Relaxed structures from a DFT study of these cases:
- the reaction C4H10O3P* + H2O → BuPO3H2 + OH* at a full inhibitor layer of butylphosphonic acid (bound by BuPO3H2 + OH* → PC4H10O3* + H2O; 5.4 per nm²) on amorphous Al2O3 with 7.2 OH per nm²
- H2O adsorbed on a full inhibitor layer of butylphosphonic acid (bound by BuPO3H2 + OH* → PC4H10O3* + H2O; 5.4 per nm²) on amorphous Al2O3 with 7.2 OH per nm²

They can include metastable forms and reference structures, such as a clean host or a free molecule. Learned potentials proposed many of the starting structures, and made any amorphous part.

A slab (Al36C20H59O71P5), relaxed in r2SCAN+rVV10 with the first 52 atoms held:
191
Lattice="10.3634 0 0 -0.0736 10.699 0 0 0 35" pbc="T T F"
H 0.559 4.656 6
H 9.607 0.713 6.199
H 5.632 10.403 6.731
O 0.467 5.129 6.829
O 9.748 10.666 6.761
H 9.216 6.821 7.071
O 5.081 10.394 7.52
H 5.85 3.325 7.611
H 1.074 0.032 7.696
O 8.667 6.339 7.703
O 9.895 2.857 7.856
O 7.309 9.059 7.923
O 7.394 1.112 8.008
O 5.21 2.731 8.013
O 2.407 3.369 8.13
Al 9.449 4.684 8.081
Al 1.776 5.05 8.104
O 2.843 6.349 8.106
Al 8.641 10.293 8.097
O 1.708 0.529 8.281
Al 1.059 2.227 8.485
Al 5.694 1.061 8.626
O 7.882 4.029 8.639
O 9.609 8.793 8.656
Al 8.473 2.212 8.85
Al 5.698 9.097 8.78
Al 8.071 7.672 8.858
O 3.776 9.044 9.201
Al 3.864 3.176 9.336
O 0.419 4.942 9.326
O 9.387 0.712 9.424
Al 3.141 7.388 9.432
O 4.031 1.361 9.509
O 6.329 7.542 9.528
Al 2.936 10.63 9.5
O 5.972 10.427 9.972
Al 6.879 4.149 10.114
O 0.801 2.328 10.245
O 5.134 4.168 10.174
Al 10.305 8.272 10.16
O 1.593 7.613 10.329
O 9.011 7.104 10.36
O 7.605 2.534 10.503
O 2.728 4.054 10.619
Al 0.226 0.58 10.739
O 4.096 6.629 10.674
Al 0.954 4.024 10.781
O 1.936 10.629 10.955
O 7.274 5.504 11.122
Al 5.875 6.843 11.183
O 9.971 9.604 11.252
Al 4.009 4.947 11.604
Al 8.901 5.94 11.704
Al 5.884 10.217 11.688
O 10.033 4.524 11.93
Al 8.236 1.948 12.049
Al 1.99 7.274 12.096
O 6.261 8.483 12.148
O 4.422 0.156 12.347
O 9.89 1.359 12.254
O 7.193 0.535 12.502
O 4.614 3.442 12.646
O 2.464 5.625 12.602
O 5.234 5.897 12.644
Al 2.552 10.354 12.634
O 0.3 7.462 12.67
Al 10.085 9.155 12.911
Al 4.173 1.803 13.113
O 2.78 8.559 13.079
O 7.744 3.22 13.219
O 2.489 1.456 13.29
O 8.593 5.99 13.455
O 0.902 10.281 13.456
Al 0.755 1.335 13.772
Al 6.056 3.535 13.768
Al 9.449 4.371 13.834
Al 6.994 8.48 13.788
O 8.72 8.643 13.862
Al 6.911 0.759 14.259
O 5.541 1.852 14.285
O 10.326 2.806 14.347
Al 2.113 5.357 14.323
Al 4.987 6.112 14.342
Al 9.767 7.021 14.425
O 0.412 5.491 14.58
O 6.237 9.855 14.659
O 6.168 7.319 14.787
O 3.337 6.628 14.876
Al 2.606 8.295 14.997
O 5.69 4.659 15.057
O 0.814 8.138 15.109
O 8.332 1.007 15.152
O 2.77 3.968 15.154
O 3.493 9.963 15.265
O 8.56 4.094 15.544
Al 9.129 2.45 15.62
H 2.831 10.628 15.573
O 1.166 0.734 15.681
H 6.58 6.913 15.673
H 0.485 8.415 15.977
Al 5.148 9.874 16.022
O 9.005 7.206 16.092
H 8.924 10.408 16.169
H 8.86 4.567 16.388
P 2.97 3.787 16.684
O 6.403 2.735 16.82
O 6.879 6.174 16.786
H 0.69 4.199 16.949
O 9.592 10.163 16.864
P 0.338 0.667 16.952
O 3.146 2.324 16.997
Al 6.026 4.519 16.964
O 2.576 8.215 16.954
O 5.865 0.359 17.085
O 9.923 1.985 17.135
O 5.039 8.469 17.056
O 4.2 4.618 17.155
P 8.332 6.521 17.284
C 1.56 4.488 17.534
H 1.606 5.582 17.47
O 9.017 5.265 17.747
P 6.086 1.672 17.874
H 4.015 5.836 17.945
P 3.787 8.076 17.874
H 4.012 2.108 18.041
H 7.968 8.658 18.322
H 1.453 9.944 18.344
C 1.229 0.292 18.435
H 2.131 0.904 18.426
O 3.952 6.687 18.499
H 7.997 0.567 18.644
O 4.812 1.91 18.716
O 6.285 4.524 18.721
C 8.155 7.641 18.676
H 8.119 2.296 18.862
C 7.454 1.443 19.008
H 1.569 2.951 19.043
C 1.369 4.024 18.984
H 7.185 4.713 18.991
H 3.666 10.143 19.075
H 0.308 4.157 19.216
H 7.241 7.292 19.172
H 10.184 8.135 19.265
C 3.687 9.085 19.345
C 0.409 0.532 19.707
H 10.343 1.538 19.683
H 9.664 6.526 19.725
C 9.33 7.566 19.655
H 9.857 10.532 19.74
H 3.273 4.619 19.828
H 2.724 8.842 19.804
H 5.76 9.189 19.942
C 2.206 4.742 20.034
H 2.004 5.817 19.978
C 4.814 8.817 20.35
C 7.081 1.284 20.488
H 8.454 3.721 20.458
H 4.936 7.74 20.49
H 6.243 0.591 20.577
H 5.974 3.124 20.625
H 2.144 1.019 20.872
C 1.259 0.378 20.962
H 7.932 0.812 20.995
H 8.712 9.12 21.026
H 1.563 10.054 21.024
C 8.96 8.052 21.051
C 6.736 2.592 21.198
C 7.942 3.503 21.401
C 1.898 4.235 21.436
H 8.043 7.541 21.364
H 2.182 3.186 21.545
H 4.361 10.551 21.551
H 0.829 4.313 21.658
C 4.527 9.478 21.695
H 7.64 4.461 21.83
H 0.636 8.254 21.775
H 8.674 3.05 22.074
C 10.059 7.783 22.07
H 3.587 9.076 22.09
C 0.499 0.716 22.235
H 0.168 1.756 22.226
H 6.304 2.349 22.175
H 2.441 4.802 22.195
H 10.245 6.71 22.157
H 9.978 0.083 22.346
H 6.585 9.675 22.352
C 5.642 9.252 22.706
H 5.804 8.185 22.877
H 1.124 0.571 23.119
H 9.795 8.16 23.06
H 5.408 9.714 23.666
